Relaxed structures from a DFT study of a vacancy of B beside a vacancy of N in free-standing monolayer h-BN

They can include metastable forms and reference structures, such as a clean host or a free molecule. Learned potentials proposed many of the starting structures, and made any amorphous part.

A slab (80 B and 80 N atoms, charge +1, net moment 1 μB), relaxed in r2SCAN+rVV10:
160
Lattice="22.4948 0 0 -11.2474 19.4811 0 0 0 16" pbc="T T F"
B 2.132 0.024 8.027
B 4.798 0.004 8.033
B 7.396 0.003 8.04
B 9.967 0.002 8.044
B 12.529 0.002 8.044
B 15.1 0.003 8.041
B 17.698 0.004 8.034
B 20.363 0.024 8.027
N 4.823 1.442 8.033
N 7.404 1.44 8.038
N 9.968 1.439 8.042
N 12.527 1.439 8.042
N 15.091 1.44 8.039
N 17.673 1.442 8.033
N 2.19 1.464 8.027
N 20.306 1.464 8.027
B 6.131 2.147 8.031
B 8.692 2.145 8.036
B 11.248 2.145 8.037
B 13.804 2.145 8.036
B 16.364 2.147 8.032
B 3.551 2.16 8.026
B 18.945 2.16 8.026
B -0.95 2.275 8.022
B 0.95 2.275 8.022
N 3.66 3.602 8.016
N 6.177 3.587 8.02
N 8.71 3.584 8.023
N 11.248 3.583 8.024
N 13.786 3.584 8.023
N 16.318 3.587 8.021
N 18.836 3.602 8.016
N -1.198 3.69 8.012
N 1.199 3.69 8.012
B 4.933 4.315 8.012
B 7.452 4.301 8.014
B 9.982 4.294 8.016
B 12.514 4.294 8.016
B 15.044 4.301 8.014
B 17.562 4.315 8.012
B -2.455 4.375 8.007
B 2.456 4.375 8.007
B 0 4.461 8.005
N 7.468 5.743 7.999
N 9.987 5.735 7.998
N 12.509 5.735 7.998
N 15.027 5.743 7.998
N -2.479 5.816 7.995
N 2.48 5.816 7.995
N 4.962 5.762 7.998
N 17.533 5.762 7.998
N 0 5.874 7.992
B 11.248 6.45 7.989
B -3.733 6.519 7.99
B 3.734 6.519 7.991
B 6.223 6.474 7.992
B 8.73 6.455 7.99
B 13.765 6.455 7.99
B 16.273 6.474 7.991
B -1.251 6.57 7.988
B 1.252 6.57 7.988
N 6.233 7.92 7.98
N 8.736 7.897 7.975
N 11.248 7.89 7.973
N 13.759 7.897 7.975
N 16.263 7.92 7.979
N -3.741 7.962 7.981
N -1.251 8.002 7.979
N 1.252 8.002 7.979
N 3.742 7.962 7.981
B 7.488 8.629 7.973
B 9.994 8.608 7.968
B 12.502 8.608 7.967
B 15.007 8.629 7.972
B -4.994 8.667 7.977
B -2.504 8.707 7.978
B 0 8.722 7.978
B 2.505 8.707 7.979
B 4.995 8.667 7.978
N 9.993 10.049 7.958
N 12.502 10.049 7.958
N -4.998 10.112 7.973
N -2.504 10.148 7.977
N 2.504 10.148 7.977
N 4.999 10.112 7.975
N 7.491 10.071 7.967
N 15.005 10.071 7.965
N 0 10.16 7.977
B 6.253 10.817 7.972
B 8.744 10.774 7.962
B 11.248 10.76 7.956
B 13.752 10.774 7.96
B 16.243 10.817 7.97
B -3.758 10.856 7.977
B -1.254 10.874 7.98
B 1.254 10.874 7.98
B 3.759 10.856 7.979
N 8.744 12.215 7.963
N 11.248 12.197 7.956
N 13.752 12.215 7.962
N -6.258 12.265 7.975
N -3.764 12.301 7.984
N -1.256 12.317 7.988
N 1.257 12.317 7.988
N 3.764 12.301 7.985
N 6.258 12.265 7.977
B 9.996 12.907 7.962
B 12.5 12.907 7.962
B -5.02 13.01 7.985
B -2.515 13.03 7.992
B 0 13.037 7.995
B 2.515 13.03 7.993
B 5.02 13.01 7.987
B 7.512 12.968 7.975
B 14.983 12.968 7.973
N 9.996 14.341 7.972
N 12.499 14.341 7.972
N -7.528 14.417 7.985
N 7.529 14.417 7.987
N -5.038 14.46 7.998
N -2.524 14.474 8.006
N 0 14.478 8.009
N 2.524 14.474 8.007
N 5.039 14.46 8
B 11.248 15.013 7.978
B 8.785 15.111 7.987
B 13.711 15.111 7.986
B -6.3 15.169 7.999
B -3.787 15.187 8.01
B -1.263 15.191 8.015
B 1.263 15.191 8.015
B 3.788 15.187 8.011
B 6.3 15.169 8.001
N 11.248 16.42 7.994
N -8.828 16.569 8.002
N -6.344 16.625 8.015
N -3.812 16.631 8.024
N -1.271 16.633 8.029
N 1.272 16.633 8.03
N 3.813 16.631 8.025
N 6.345 16.625 8.016
N 8.829 16.569 8.003
B 10.105 17.221 8.006
B 12.391 17.221 8.006
B -7.619 17.335 8.016
B -5.086 17.341 8.026
B -2.545 17.341 8.033
B 0 17.342 8.035
B 2.546 17.341 8.034
B 5.087 17.341 8.027
B 7.62 17.335 8.017
N -10.439 18.652 8.022
N 10.44 18.652 8.022
N -7.77 18.784 8.028
N -5.145 18.782 8.036
N -2.565 18.78 8.042
N 0 18.779 8.044
N 2.566 18.78 8.042
N 5.146 18.782 8.037
N 7.77 18.784 8.029

A slab (80 B and 80 N atoms, charge +1, net moment 1 μB), relaxed in HSE06:
160
Lattice="22.4557 0 0 -11.2278 19.4472 0 0 0 16" pbc="T T F"
B 2.16 0.045 7.931
B 4.796 0.009 7.928
B 7.384 0.005 7.937
B 9.949 0.003 7.948
B 15.072 0.004 7.945
B 17.66 0.009 7.939
B 20.296 0.045 7.939
N 4.813 1.441 7.931
N 7.391 1.438 7.94
N 9.95 1.437 7.948
N 12.505 1.437 7.949
N 15.065 1.438 7.94
N 17.642 1.441 7.93
N 2.185 1.464 7.928
N 20.271 1.464 7.925
B 6.123 2.147 7.938
B 8.679 2.142 7.946
B 11.228 2.141 7.949
B 13.777 2.142 7.943
B 16.332 2.146 7.932
B 3.552 2.164 7.932
B 18.904 2.164 7.924
B -0.947 2.282 7.92
B 0.947 2.282 7.925
N 3.654 3.598 7.94
N 6.166 3.582 7.946
N 8.695 3.577 7.949
N 11.228 3.576 7.948
N 13.761 3.577 7.939
N 16.289 3.582 7.927
N 18.802 3.598 7.92
N -1.197 3.684 7.916
N 1.197 3.685 7.927
B 4.928 4.311 7.949
B 9.964 4.287 7.95
B 12.491 4.287 7.942
B 15.016 4.294 7.931
B 17.528 4.311 7.922
B -2.453 4.373 7.919
B 2.453 4.373 7.94
B 0 4.458 7.925
N 12.487 5.723 7.939
N 15 5.732 7.927
N -2.475 5.807 7.926
N 17.502 5.753 7.922
N 0 5.865 7.936
B 11.228 6.436 7.946
B 13.74 6.443 7.931
B -3.728 6.51 7.926
B 16.243 6.464 7.923
B -1.251 6.562 7.937
N -3.735 7.949 7.93
N 11.228 7.874 7.946
N 13.735 7.881 7.927
N 16.234 7.905 7.921
N -1.249 7.99 7.949
B 12.48 8.589 7.937
B 14.981 8.611 7.922
B -4.987 8.653 7.925
B -2.5 8.695 7.942
N 12.48 10.028 7.94
N -4.99 10.095 7.925
N -2.5 10.132 7.946
N 14.979 10.052 7.921
B 13.728 10.749 7.932
B -3.752 10.838 7.935
B 16.215 10.797 7.922
N -6.248 12.243 7.923
N 13.728 12.188 7.942
N -3.758 12.281 7.934
B 14.957 12.94 7.934
B -5.012 12.988 7.926
B -2.51 13.009 7.944
N -7.518 14.391 7.94
N -5.033 14.437 7.925
N -2.521 14.452 7.942
B -6.29 15.143 7.928
B -3.782 15.162 7.932
N -6.341 16.6 7.925
N -3.81 16.605 7.932
N -1.27 16.606 7.948
B -7.607 17.303 7.935
B -5.079 17.313 7.927
B -2.541 17.313 7.94
N -2.562 18.749 7.942
N -7.767 18.756 7.928
N -5.14 18.752 7.929
N 5.14 18.752 7.945
N 7.767 18.756 7.944
B 12.507 0.003 7.951
B 7.44 4.294 7.952
N 7.455 5.732 7.961
N 9.969 5.723 7.952
N 2.475 5.807 7.954
N 4.954 5.753 7.963
B 8.716 6.442 7.96
B 3.728 6.51 7.967
B 6.213 6.464 7.968
B 1.251 6.562 7.954
N 3.735 7.949 7.982
N 6.221 7.905 7.98
N 8.72 7.881 7.966
N 1.249 7.99 7.969
B 7.475 8.61 7.977
B 9.975 8.589 7.959
B 0 8.709 7.964
B 2.5 8.695 7.981
B 4.987 8.653 7.986
N 9.975 10.028 7.966
N 0 10.144 7.971
N 2.5 10.132 7.989
N 4.99 10.095 7.993
N 7.477 10.051 7.983
B 8.728 10.749 7.98
B 11.228 10.732 7.961
B 3.752 10.838 7.992
B 6.241 10.797 7.99
B -1.252 10.858 7.959
B 1.252 10.858 7.981
N 6.248 12.243 7.991
N 8.727 12.188 7.991
N 11.228 12.169 7.982
N -1.254 12.298 7.958
N 1.254 12.298 7.979
N 3.758 12.281 7.989
B 7.498 12.94 7.994
B 9.977 12.872 8.002
B 12.48 12.872 7.976
B 0 13.015 7.966
B 2.51 13.009 7.981
B 5.012 12.988 7.987
N 9.977 14.306 8.032
N 12.479 14.306 8.006
N 5.033 14.437 7.978
N 7.518 14.391 7.996
N 0 14.456 7.961
N 2.521 14.452 7.972
B 11.229 14.961 8.049
B 6.29 15.143 7.979
B 8.77 15.074 8.014
B 13.686 15.074 7.973
B -1.262 15.167 7.95
B 1.262 15.167 7.964
B 3.782 15.161 7.97
N -8.821 16.54 7.965
N 8.821 16.54 8.001
N 1.271 16.606 7.958
N 3.81 16.605 7.959
N 6.342 16.6 7.964
B 10.092 17.161 8.023
B 12.365 17.16 8.006
B 0 17.312 7.953
B 2.541 17.313 7.956
B 5.079 17.313 7.955
B 7.608 17.302 7.967
N -10.505 18.616 7.955
N 10.506 18.616 7.962
N 0 18.748 7.952
N 2.563 18.749 7.951
N 11.229 16.37 8.084

A slab (80 B and 80 N atoms, charge +1, net moment 1 μB), relaxed in HSE06:
160
Lattice="22.4557 0 0 -11.2278 19.4472 0 0 0 16" pbc="T T F"
B 4.795 0.007 7.829
B 7.384 0.003 7.815
B 9.949 0.002 7.809
B 12.508 0.002 7.809
B 15.074 0.003 7.815
B 17.662 0.007 7.829
N 4.813 1.439 7.803
N 7.391 1.437 7.798
N 9.951 1.436 7.798
N 12.507 1.436 7.8
N 15.067 1.437 7.805
N 17.644 1.439 7.813
N 2.185 1.461 7.811
N 20.273 1.461 7.819
B 6.124 2.145 7.794
B 8.679 2.141 7.795
B 11.229 2.14 7.797
B 13.779 2.141 7.802
B 16.334 2.145 7.808
B 3.552 2.161 7.796
B 18.906 2.162 7.811
B -0.945 2.28 7.802
B 0.948 2.28 7.796
N 3.655 3.596 7.778
N 6.167 3.58 7.785
N 8.696 3.576 7.792
N 11.229 3.575 7.799
N 13.762 3.576 7.806
N 16.291 3.58 7.809
N 18.803 3.596 7.804
N -1.196 3.682 7.783
N 1.198 3.682 7.769
B 4.929 4.31 7.779
B 7.441 4.293 7.79
B 9.965 4.286 7.801
B 12.493 4.286 7.81
B 15.017 4.293 7.813
B 17.529 4.31 7.809
B -2.452 4.371 7.791
B 2.454 4.371 7.767
B 0.001 4.456 7.767
N 7.457 5.731 7.798
N 9.97 5.723 7.818
N 12.488 5.723 7.83
N 15.001 5.731 7.829
N -2.474 5.806 7.789
N 2.477 5.806 7.759
N 4.955 5.752 7.777
N 17.503 5.752 7.816
N 0.001 5.864 7.76
B 8.717 6.443 7.821
B 11.229 6.436 7.841
B 13.741 6.442 7.845
B -3.727 6.509 7.809
B 3.729 6.509 7.77
B 6.214 6.464 7.794
B 16.244 6.463 7.833
B -1.25 6.561 7.777
B 1.252 6.561 7.76
N -3.734 7.948 7.822
N 3.737 7.948 7.779
N 6.223 7.905 7.811
N -1.248 7.989 7.788
N 1.251 7.989 7.769
B 7.477 8.611 7.848
B -2.499 8.694 7.813
B 0.001 8.708 7.785
B 2.502 8.694 7.781
B 4.989 8.652 7.805
N -2.499 10.131 7.83
N 0.001 10.143 7.802
N 2.502 10.131 7.798
N 4.992 10.095 7.827
B 3.754 10.838 7.821
B -1.251 10.857 7.822
B 1.254 10.858 7.806
N -1.254 12.297 7.836
N 1.256 12.297 7.822
N 3.761 12.281 7.838
B 0.001 13.014 7.831
B 2.512 13.008 7.832
N 0.001 14.455 7.837
N 2.523 14.451 7.838
B -1.261 15.166 7.843
B 1.263 15.166 7.835
B 3.784 15.16 7.85
N -1.27 16.605 7.835
N 1.272 16.605 7.83
N 3.813 16.604 7.841
B -2.541 17.311 7.835
B 0.001 17.311 7.826
B 2.543 17.311 7.828
B 5.082 17.311 7.847
N -2.562 18.748 7.819
N 0.001 18.747 7.814
N 2.564 18.748 7.816
N -5.14 18.75 7.832
N 5.142 18.75 7.827
B 2.16 0.041 7.853
B 20.297 0.042 7.854
N 8.722 7.882 7.851
N 11.229 7.874 7.88
N 13.736 7.881 7.879
N 16.235 7.905 7.856
B 9.977 8.59 7.892
B 12.481 8.59 7.907
B 14.981 8.611 7.886
B -4.986 8.652 7.851
N 9.977 10.028 7.948
N -4.99 10.094 7.874
N 7.479 10.052 7.885
N 14.979 10.052 7.924
B 8.729 10.75 7.945
B -3.752 10.837 7.86
B 6.243 10.797 7.87
B 16.215 10.797 7.914
N -6.248 12.243 7.939
N 6.25 12.243 7.899
N -3.758 12.281 7.874
B -5.012 12.987 7.907
B -2.51 13.008 7.856
B 5.015 12.987 7.871
N -5.033 14.436 7.904
N 5.036 14.436 7.875
N -2.521 14.451 7.857
B -6.291 15.142 7.936
B 6.293 15.142 7.912
B -3.782 15.16 7.871
N -6.343 16.598 7.901
N -3.811 16.604 7.855
N 6.345 16.598 7.884
B -7.61 17.3 7.921
B -5.08 17.311 7.859
B 7.612 17.3 7.909
N -10.505 18.61 7.926
N 10.507 18.61 7.924
N -7.767 18.752 7.86
N 7.769 18.752 7.856
N 12.481 10.028 7.963
B 11.229 10.733 7.997
B 13.728 10.749 7.972
N 8.729 12.189 8
N 13.728 12.188 8.025
B 7.5 12.939 7.963
B 14.958 12.939 7.994
N -7.518 14.391 8.005
N 7.52 14.391 7.979
N -8.822 16.539 8.026
N 8.824 16.539 8.013
N 11.229 12.168 8.076
B 9.977 12.873 8.08
B 12.48 12.873 8.092
N 9.977 14.307 8.146
B 8.771 15.073 8.057
B 13.686 15.074 8.073
B 10.093 17.16 8.073
B 12.364 17.16 8.079
N 12.48 14.307 8.156
B 11.228 14.964 8.203
N 11.228 16.378 8.241

A slab (80 B and 80 N atoms), relaxed in HSE06:
160
Lattice="22.4557 0 0 -11.2278 19.4472 0 0 0 16" pbc="T T F"
N -2.475 5.806 7.939
N 0 5.864 7.944
B -3.726 6.506 7.944
B -1.25 6.557 7.936
N -3.735 7.947 7.941
N -1.249 7.988 7.934
B -2.499 8.691 7.936
B 0 8.705 7.945
N -2.5 10.129 7.941
B -1.252 10.855 7.948
B 2.107 0.011 8.006
B 4.783 0 8.002
B 7.38 0 8.001
B 9.948 0 8.001
B 12.508 0 8.002
B 15.076 0 8.004
B 17.673 0 8.006
B 20.349 0.011 8.009
N 4.812 1.438 8.004
N 7.39 1.436 8.007
N 9.95 1.436 8.007
N 12.506 1.436 8.004
N 15.066 1.436 7.999
N 17.644 1.438 7.994
N 2.184 1.461 7.999
N 20.272 1.461 7.991
B 3.535 2.147 8
B 6.114 2.139 8.008
B 8.675 2.139 8.01
B 11.228 2.139 8.007
B 13.781 2.139 8
B 16.342 2.139 7.992
B 18.921 2.148 7.984
B -0.952 2.269 7.979
B 0.952 2.269 7.986
N 3.652 3.593 7.996
N 6.165 3.579 8.012
N 8.694 3.576 8.017
N 11.228 3.575 8.012
N 13.762 3.576 7.999
N 16.291 3.579 7.983
N 18.804 3.593 7.967
N -1.197 3.684 7.957
N 1.197 3.684 7.972
B 4.921 4.304 8.005
B 7.436 4.29 8.019
B 9.963 4.285 8.019
B 12.493 4.285 8.008
B 15.02 4.29 7.989
B 17.534 4.304 7.968
B -2.45 4.365 7.953
B 0 4.45 7.955
B 2.45 4.365 7.98
N 7.455 5.731 8.027
N 9.969 5.724 8.029
N 12.487 5.724 8.013
N 15.001 5.731 7.987
N 2.475 5.806 7.974
N 4.953 5.751 8.007
N 17.503 5.751 7.958
B 8.715 6.443 8.035
B 11.228 6.438 8.027
B 13.741 6.443 8.002
B 3.726 6.506 7.992
B 6.21 6.462 8.022
B 16.246 6.462 7.971
B 1.25 6.557 7.956
N 3.735 7.947 7.995
N 6.221 7.905 8.031
N 8.721 7.883 8.046
N 11.228 7.876 8.036
N 13.735 7.883 8.007
N 16.234 7.905 7.97
N 1.249 7.988 7.955
B 7.475 8.613 8.045
B 9.975 8.595 8.048
B 12.481 8.595 8.027
B 14.981 8.613 7.991
B -4.986 8.652 7.955
B 2.499 8.691 7.977
B 4.986 8.652 8.017
N 12.48 10.032 8.035
N -4.99 10.094 7.959
N 0 10.141 7.951
N 2.5 10.129 7.983
N 4.99 10.094 8.025
N 14.978 10.054 7.997
B -3.752 10.836 7.952
B 3.752 10.836 8.007
B 6.241 10.8 8.044
B 13.727 10.758 8.02
B 16.214 10.8 7.98
B 1.252 10.855 7.97
N -6.247 12.243 7.986
N 6.247 12.243 8.048
N 13.727 12.195 8.024
N -3.756 12.278 7.96
N -1.254 12.294 7.958
N 1.254 12.294 7.978
N 3.756 12.278 8.013
B 12.478 12.891 8.042
B 14.957 12.948 8.006
B -5.011 12.988 7.975
B -2.51 13.006 7.963
B 0 13.012 7.972
B 2.51 13.006 7.998
B 5.011 12.988 8.032
N 12.477 14.319 8.04
N -7.514 14.392 8.007
N -5.027 14.433 7.982
N -2.518 14.447 7.973
N 2.518 14.447 8.003
N 5.027 14.433 8.031
N 0 14.451 7.981
B -6.288 15.145 7.995
B 6.288 15.145 8.04
B 13.686 15.092 8.022
B -3.78 15.159 7.98
B -1.261 15.163 7.98
B 1.261 15.163 7.994
B 3.781 15.159 8.016
N 11.228 16.399 8.047
N -8.81 16.539 8.016
N 8.81 16.539 8.044
N -6.33 16.593 7.998
N -3.804 16.6 7.988
N -1.269 16.602 7.989
N 1.269 16.602 7.998
N 3.804 16.6 8.014
N 6.33 16.593 8.03
B 10.085 17.207 8.041
B 12.37 17.207 8.026
B -7.608 17.303 8.005
B -5.079 17.309 7.995
B -2.541 17.309 7.991
B 0 17.309 7.995
B 2.541 17.309 8.005
B 5.079 17.309 8.018
B 7.608 17.304 8.03
N -10.401 18.62 8.013
N 10.401 18.62 8.022
N -7.755 18.749 8.004
N -5.136 18.748 7.999
N -2.561 18.746 7.998
N 0 18.746 8
N 2.561 18.746 8.004
N 5.136 18.748 8.009
N 7.755 18.749 8.014
N 9.976 10.032 8.058
N 7.477 10.054 8.055
B 11.228 10.744 8.052
B 8.729 10.758 8.062
N 8.728 12.195 8.066
N 11.228 12.177 8.056
B 7.499 12.948 8.058
B 9.978 12.891 8.063
N 9.978 14.319 8.061
N 7.514 14.392 8.054
B 11.228 14.997 8.052
B 8.77 15.092 8.055

A slab (80 B and 80 N atoms, charge +2), relaxed in HSE06:
160
Lattice="22.4557 0 0 -11.2278 19.4472 0 0 0 16" pbc="T T F"
B 18.916 2.156 7.95
B -0.943 2.275 7.947
B 0.944 2.276 7.95
N 16.292 3.579 7.949
N 18.805 3.594 7.944
N -1.196 3.684 7.937
N 1.196 3.684 7.942
B 17.533 4.306 7.946
B -2.452 4.368 7.938
B 2.453 4.368 7.947
B 0 4.457 7.936
N -2.474 5.806 7.936
N 2.475 5.806 7.948
N 17.504 5.751 7.946
N 0 5.865 7.934
B -3.727 6.509 7.942
B -1.249 6.56 7.936
B 1.249 6.56 7.943
N -3.735 7.948 7.947
N -1.249 7.99 7.941
N 1.249 7.99 7.948
B -2.501 8.693 7.947
B 0 8.71 7.948
B 2.122 0.025 7.968
B 4.782 0.003 7.962
B 7.379 0.004 7.959
B 9.949 0.001 7.958
B 12.507 0.001 7.958
B 15.077 0.004 7.959
B 17.674 0.003 7.962
B 20.334 0.025 7.968
N 4.808 1.438 7.958
N 7.388 1.437 7.957
N 9.95 1.436 7.956
N 12.507 1.436 7.954
N 15.068 1.437 7.953
N 17.648 1.438 7.953
N 2.176 1.459 7.957
N 20.28 1.459 7.954
B 6.118 2.142 7.957
B 8.674 2.139 7.957
B 11.228 2.141 7.955
B 13.782 2.139 7.953
B 16.338 2.142 7.952
B 3.541 2.156 7.956
N 3.651 3.594 7.954
N 6.164 3.579 7.959
N 8.693 3.576 7.959
N 11.228 3.575 7.957
N 13.763 3.576 7.953
B 4.923 4.306 7.958
B 7.437 4.292 7.962
B 9.965 4.284 7.961
B 12.491 4.284 7.958
B 15.019 4.292 7.952
N 7.454 5.73 7.969
N 9.969 5.723 7.969
N 12.487 5.723 7.964
N 15.002 5.73 7.956
N 4.953 5.751 7.962
B 8.714 6.44 7.975
B 11.228 6.436 7.973
B 13.742 6.44 7.965
B 3.727 6.509 7.958
B 6.212 6.461 7.97
B 16.244 6.461 7.953
N 3.735 7.948 7.964
N 6.221 7.905 7.978
N 8.72 7.881 7.987
N 11.228 7.874 7.986
N 13.736 7.881 7.975
N 16.235 7.905 7.96
B 7.475 8.612 7.989
B 9.977 8.589 7.995
B 12.479 8.589 7.989
B 14.982 8.612 7.973
B -4.985 8.651 7.957
B 2.502 8.693 7.96
B 4.986 8.651 7.976
N 9.976 10.029 8.012
N 12.48 10.029 8.005
N -4.99 10.095 7.964
N -2.5 10.132 7.954
N 0 10.144 7.955
N 2.5 10.132 7.967
N 4.99 10.095 7.984
N 7.477 10.052 8.002
N 14.979 10.052 7.984
B 11.228 10.737 8.02
B -3.752 10.84 7.962
B 3.753 10.839 7.979
B 6.243 10.797 7.998
B 8.727 10.751 8.015
B 13.729 10.751 8.002
B 16.213 10.797 7.978
B -1.251 10.857 7.957
B 1.251 10.857 7.964
N -6.248 12.243 7.985
N 6.248 12.243 8.004
N 8.728 12.191 8.029
N 11.228 12.172 8.039
N 13.728 12.191 8.015
N -3.758 12.281 7.967
N -1.254 12.298 7.963
N 1.255 12.298 7.969
N 3.759 12.281 7.983
B 7.499 12.945 8.019
B 9.979 12.879 8.043
B 12.477 12.879 8.037
B 14.957 12.945 8.003
B -5.011 12.988 7.976
B -2.512 13.008 7.966
B 0 13.017 7.967
B 2.513 13.008 7.976
B 5.012 12.988 7.994
N 12.478 14.311 8.049
N -7.517 14.392 8.005
N -5.032 14.436 7.977
N 5.033 14.436 7.991
N 7.518 14.392 8.02
N -2.521 14.451 7.968
N 0 14.455 7.968
N 2.522 14.451 7.976
B -6.292 15.143 7.986
B 6.293 15.143 8
B 8.77 15.081 8.035
B 13.686 15.081 8.024
B -3.783 15.164 7.97
B -1.26 15.166 7.967
B 1.261 15.166 7.97
B 3.783 15.163 7.98
N -8.819 16.541 8.011
N 8.819 16.541 8.019
N -6.34 16.599 7.977
N -3.809 16.604 7.967
N -1.27 16.605 7.965
N 1.271 16.605 7.967
N 3.81 16.604 7.974
N 6.34 16.599 7.987
B 10.092 17.183 8.028
B 12.364 17.183 8.024
B -7.611 17.307 7.983
B -5.08 17.312 7.968
B -2.544 17.311 7.963
B 0 17.313 7.963
B 2.544 17.311 7.967
B 5.08 17.312 7.974
B 7.611 17.307 7.991
N -10.474 18.619 7.985
N 10.474 18.619 7.987
N -2.563 18.748 7.959
N 0 18.747 7.959
N 2.564 18.748 7.961
N -7.771 18.753 7.969
N -5.143 18.751 7.962
N 5.144 18.751 7.964
N 7.771 18.753 7.972
N 9.978 14.311 8.056
B 11.228 14.978 8.063
N 11.228 16.384 8.066

A slab (80 B and 80 N atoms, charge -1, net moment 1 μB), relaxed in r2SCAN+rVV10:
160
Lattice="22.4948 0 0 -11.2474 19.4811 0 0 0 16" pbc="T T F"
N 7.5 14.414 7.947
B 8.757 15.135 7.939
B 6.266 15.158 7.944
N 11.248 16.52 7.934
N 6.274 16.6 7.934
N 8.761 16.563 7.924
B 5.034 17.325 7.944
B 7.547 17.323 7.931
B 10.033 17.295 7.926
B 12.462 17.295 7.95
N 10.05 18.682 7.927
N 5.05 18.769 7.95
N 7.578 18.769 7.939
B 8.91 19.469 7.945
B 4.914 -0.002 7.979
B 7.452 0 7.982
B 9.983 0.001 7.98
B 12.512 0.001 7.972
B 15.043 0 7.961
B 17.582 -0.002 7.952
N 4.898 1.447 7.986
N 7.448 1.443 7.987
N 9.982 1.442 7.985
N 12.513 1.442 7.98
N 15.048 1.443 7.974
N 17.597 1.447 7.97
N 2.298 1.466 7.983
N 20.198 1.466 7.972
B -1.005 2.207 7.991
B 1.005 2.207 7.994
B 3.603 2.153 7.994
B 6.17 2.152 7.994
B 8.713 2.153 7.993
B 11.248 2.154 7.99
B 13.782 2.153 7.986
B 16.325 2.152 7.983
B 18.892 2.153 7.985
N -1.211 3.65 8.022
N 1.212 3.65 8.02
N 3.694 3.605 8.013
N 6.207 3.598 8.01
N 8.727 3.596 8.008
N 11.248 3.596 8.008
N 13.769 3.596 8.007
N 16.288 3.598 8.008
N 18.802 3.605 8.014
B -2.464 4.343 8.032
B 2.465 4.343 8.027
B 4.954 4.315 8.02
B 7.467 4.311 8.017
B 9.987 4.311 8.017
B 12.508 4.311 8.017
B 15.028 4.311 8.02
B 17.541 4.315 8.024
B 0 4.403 8.035
N 2.485 5.794 8.047
N 4.976 5.766 8.035
N 7.481 5.757 8.031
N 9.991 5.754 8.032
N 12.504 5.754 8.036
N 15.015 5.757 8.043
N 17.519 5.765 8.05
B 3.735 6.501 8.044
B 6.23 6.481 8.036
B 8.737 6.474 8.034
B 11.248 6.472 8.039
B 13.759 6.474 8.046
N 3.743 7.948 8.048
N 6.239 7.927 8.037
N 8.741 7.917 8.037
N 11.248 7.914 8.044
B 7.491 8.643 8.032
B 9.995 8.636 8.037
B 12.501 8.636 8.049
B 4.994 8.66 8.038
N 2.5 10.123 8.043
N 4.996 10.103 8.026
N 7.493 10.085 8.02
N 9.995 10.076 8.027
N 12.5 10.076 8.044
B 1.252 10.846 8.043
B 3.752 10.837 8.023
B 6.248 10.819 8.011
B 8.745 10.804 8.012
B 11.248 10.799 8.026
B 13.75 10.804 8.047
N 8.744 12.24 7.988
N 11.248 12.233 8.004
N 13.752 12.24 8.03
N -6.247 12.259 8.049
N -1.251 12.288 8.043
N 1.251 12.287 8.023
N 3.752 12.278 8.001
N 6.247 12.259 7.987
B -5.005 12.996 8.042
B -2.504 13.005 8.038
B 0 13.008 8.022
B 2.505 13.005 8
B 5.006 12.996 7.981
B 7.501 12.977 7.973
B 9.997 12.961 7.98
B 12.499 12.961 8.004
B 14.994 12.978 8.029
N -7.5 14.414 8.007
N -5.007 14.437 8.02
N -2.505 14.447 8.016
N 0 14.45 8
N 2.506 14.447 7.978
N 5.007 14.437 7.958
N 9.994 14.388 7.952
N 12.501 14.388 7.978
B 11.248 15.112 7.953
B 13.738 15.135 7.983
B -6.266 15.158 8.005
B -3.763 15.166 8.01
B -1.255 15.169 8
B 1.255 15.169 7.982
B 3.763 15.166 7.961
N -8.76 16.563 7.967
N -6.274 16.6 7.988
N -3.768 16.607 7.993
N -1.256 16.61 7.986
N 1.257 16.61 7.971
N 3.768 16.607 7.951
B -7.546 17.323 7.975
B -5.034 17.325 7.987
B -2.518 17.327 7.986
B 0 17.327 7.977
B 2.518 17.327 7.961
N -10.049 18.682 7.953
N -7.577 18.769 7.973
N -5.05 18.769 7.981
N -2.524 18.769 7.981
N 0 18.769 7.975
N 2.525 18.769 7.963
B -8.909 19.469 7.968
N -2.485 5.794 8.057
N 0 5.833 8.059
B -3.735 6.501 8.062
B -1.25 6.532 8.065
B 1.251 6.532 8.058
B 16.265 6.481 8.055
N -3.743 7.947 8.075
N 13.754 7.917 8.056
N 16.257 7.926 8.068
N -1.25 7.972 8.074
N 1.251 7.972 8.063
B 15.004 8.643 8.063
B -4.994 8.66 8.074
B -2.5 8.681 8.076
B 0 8.689 8.068
B 2.501 8.681 8.052
N -4.995 10.103 8.074
N -2.5 10.123 8.074
N 0 10.129 8.062
N 15.002 10.085 8.062
B -6.247 10.819 8.063
B -3.752 10.837 8.069
B -1.251 10.846 8.061
N -3.751 12.278 8.054
